Relaxed surfaces of WZr15N16 (Im-3m)

Miller indices refer to the conventional cell with roughly a = 9.1 Å. A slab's termination, or an adsorbate's site, needn't be the most stable one. Unless it was free, the lattice is the bulk crystal's, which may come from another functional.

A (100) slab (48 N, 3 W and 45 Zr atoms), relaxed in r2SCAN with the first 32 atoms held:
96
Lattice="9.135 0 0 0 9.135 0 0 0 26.4295" pbc="T T F"
Zr 0 0 12.068
N 2.284 0 12.068
Zr 4.568 0 12.068
N 6.851 0 12.068
N 0 2.284 12.068
Zr 2.294 2.294 12.068
N 4.568 2.289 12.068
Zr 6.841 2.294 12.068
Zr 0 4.568 12.068
N 2.289 4.568 12.068
W 4.568 4.568 12.068
N 6.846 4.568 12.068
Zr 2.294 6.841 12.068
N 4.568 6.846 12.068
Zr 6.841 6.841 12.068
N 0 6.851 12.068
Zr 4.568 2.294 14.341
Zr 2.294 4.568 14.341
N 4.568 4.568 14.346
Zr 6.841 4.568 14.341
Zr 4.568 6.841 14.341
N 0 0 14.357
Zr 2.273 0 14.362
N 4.568 0 14.351
Zr 6.862 0 14.362
Zr 0 2.273 14.362
N 2.284 2.284 14.351
N 6.851 2.284 14.351
N 0 4.568 14.351
Zr 0 6.862 14.362
N 2.284 6.851 14.351
N 6.851 6.851 14.351
N 2.253 0 7.417
N 6.882 0 7.417
N 0 2.253 7.417
N 0 6.882 7.417
N 4.568 2.286 7.458
N 2.286 4.568 7.458
N 6.849 4.568 7.458
N 4.568 6.849 7.458
Zr 4.568 0 7.599
Zr 2.234 2.234 7.609
Zr 6.901 2.234 7.609
Zr 0 4.568 7.599
Zr 4.568 4.568 7.598
Zr 2.234 6.901 7.609
Zr 6.901 6.901 7.609
W 0 0 7.81
N 4.568 4.568 9.722
Zr 2.283 0 9.784
N 4.568 0 9.75
Zr 6.852 0 9.784
Zr 0 2.283 9.784
N 2.285 2.285 9.776
Zr 4.568 2.296 9.816
N 6.85 2.285 9.776
N 0 4.568 9.75
Zr 2.296 4.568 9.816
Zr 6.839 4.568 9.816
N 2.285 6.85 9.776
Zr 4.568 6.839 9.816
N 6.85 6.85 9.776
Zr 0 6.852 9.784
N 0 0 9.879
Zr 4.568 0 16.606
Zr 2.283 2.283 16.608
Zr 6.852 2.283 16.608
Zr 0 4.568 16.606
Zr 4.568 4.568 16.625
Zr 2.283 6.852 16.608
Zr 6.852 6.852 16.608
N 2.256 0 16.652
N 6.879 0 16.652
N 0 2.256 16.652
N 4.568 2.28 16.657
N 2.28 4.568 16.657
N 6.855 4.568 16.657
N 0 6.879 16.652
N 4.568 6.855 16.657
W 0 0 16.816
Zr 2.235 0 18.804
Zr 6.9 0 18.804
Zr 0 2.235 18.804
Zr 4.568 2.277 18.811
Zr 2.277 4.568 18.811
Zr 6.858 4.568 18.811
Zr 0 6.9 18.804
Zr 4.568 6.858 18.811
N 4.568 0 18.947
N 0 4.568 18.947
N 2.278 2.278 18.967
N 6.857 2.278 18.967
N 4.568 4.568 18.976
N 2.278 6.857 18.967
N 6.857 6.857 18.967
N 0 0 19.126

A (310) slab (64 N, 4 W and 60 Zr atoms), relaxed in r2SCAN with the first 48 atoms held:
128
Lattice="9.135 0 0 -4.5675 14.4437 0 0 0 25.8497" pbc="T T F"
N 0 2.167 11.118
Zr 2.294 2.17 11.108
N 4.568 2.168 11.113
Zr 6.841 2.17 11.108
Zr -2.294 9.399 11.121
N 0 9.388 11.118
Zr 2.294 9.399 11.121
N 4.568 9.394 11.119
N 2.284 4.333 11.84
Zr 4.568 4.326 11.826
N 6.851 4.333 11.84
N -2.289 11.555 11.84
Zr 0 11.555 11.84
N 2.289 11.555 11.84
W 4.568 11.555 11.84
Zr 0 4.34 11.853
N 0 6.498 12.567
Zr 2.273 6.496 12.572
N 4.568 6.5 12.562
Zr 6.862 6.496 12.572
Zr -2.294 13.711 12.559
N 0 13.722 12.562
Zr 2.294 13.711 12.559
N 4.568 13.716 12.56
Zr 0 1.444 13.284
N 2.284 1.444 13.284
Zr 4.568 1.444 13.284
N 6.851 1.444 13.284
N -2.284 8.666 13.284
Zr 0 8.653 13.291
N 2.284 8.666 13.284
Zr 4.568 8.68 13.277
N 0 3.616 14.008
Zr 2.273 3.621 14.01
N 4.568 3.611 14.006
Zr 6.862 3.621 14.01
Zr -2.294 10.836 13.996
N 0 10.833 14.006
Zr 2.294 10.836 13.996
N 4.568 10.834 14.001
W 0 5.777 14.729
N 2.278 5.777 14.729
Zr 4.568 5.777 14.729
N 6.857 5.777 14.729
N -2.284 12.999 14.729
Zr 0 13.006 14.742
N 2.284 12.999 14.729
Zr 4.568 12.993 14.715
N 2.283 5.902 7.532
N 6.852 5.902 7.532
N -2.307 13.156 7.546
N 2.307 13.156 7.546
Zr 0 5.958 7.63
Zr 0 13.225 7.644
Zr 4.568 13.215 7.641
Zr 4.568 5.892 7.653
N 4.568 0.82 8.087
N 0 7.953 8.149
N 4.568 7.952 8.13
N 0 0.756 8.151
Zr 2.335 0.755 8.362
Zr 6.8 0.755 8.362
Zr -2.305 7.931 8.358
Zr 2.305 7.931 8.358
N 2.32 2.879 8.915
N 6.815 2.879 8.915
N -2.296 10.093 8.936
N 2.296 10.093 8.936
Zr 0 2.784 9.047
Zr 0 9.995 9.034
W 4.568 2.656 9.119
Zr 4.568 9.988 9.069
Zr 2.284 4.95 9.551
Zr 6.851 4.95 9.551
N 0 5.02 9.6
N 4.568 4.956 9.588
Zr -2.298 12.188 9.573
Zr 2.298 12.188 9.573
N 4.568 12.241 9.56
N 0 12.255 9.589
Zr 4.568 0.001 10.382
Zr 0 7.2 10.39
N 2.287 7.192 10.404
Zr 4.568 7.183 10.402
N 6.848 7.192 10.404
N -2.284 14.406 10.396
N 2.284 14.406 10.396
Zr 4.568 14.426 10.425
Zr 2.281 0.737 15.435
Zr 6.854 0.737 15.435
N 0 0.755 15.445
N 4.568 0.807 15.361
Zr -2.284 7.96 15.417
N 0 8.001 15.433
Zr 2.284 7.96 15.417
N 4.568 7.984 15.432
N 2.279 2.916 16.254
N 6.856 2.916 16.254
Zr 0 3.006 16.288
Zr 4.568 3.001 16.262
N -2.28 10.136 16.255
N 2.28 10.136 16.255
Zr 4.568 10.2 16.302
Zr 0 10.268 16.333
Zr 2.261 5.163 16.78
Zr 6.874 5.163 16.78
Zr -2.261 12.402 16.806
Zr 2.261 12.402 16.806
N 0 5.058 16.949
N 4.568 5.063 16.934
N 4.568 12.295 16.915
N 0 12.322 16.987
W 4.568 0 17.254
Zr 0 7.209 17.421
Zr 0 0.001 17.473
Zr 4.568 7.214 17.467
N -2.27 7.202 17.661
N 2.27 7.202 17.661
N -2.232 14.407 17.681
N 2.232 14.407 17.681
Zr 2.349 1.939 18.197
Zr 6.786 1.939 18.197
Zr -2.283 9.195 18.212
Zr 2.283 9.195 18.212
N 4.568 1.913 18.284
N 0 1.99 18.301
N 0 9.225 18.315
N 4.568 9.251 18.324
